Relaxed crystal structures

Lu6UO12 (R-3), relaxed in HSE06:
{"group": "R-3", "cell": {"a": 9.799, "c": 9.202}, "sites": [["Lu", "18f", 0.0345, 0.2492, 0.64], ["U", "3a", 0, 0, 0], ["O", "18f", 0.0278, 0.2182, 0.3961], ["O", "18f", 0.0298, 0.1937, 0.8843]]}

Lu6WO12 (R-3), relaxed in HSE06:
{"group": "R-3", "cell": {"a": 9.623, "c": 9.147}, "sites": [["Lu", "18f", 0.0391, 0.253, 0.6425], ["W", "3a", 0, 0, 0], ["O", "18f", 0.03, 0.2215, 0.3988], ["O", "18f", 0.0329, 0.182, 0.8858]]}
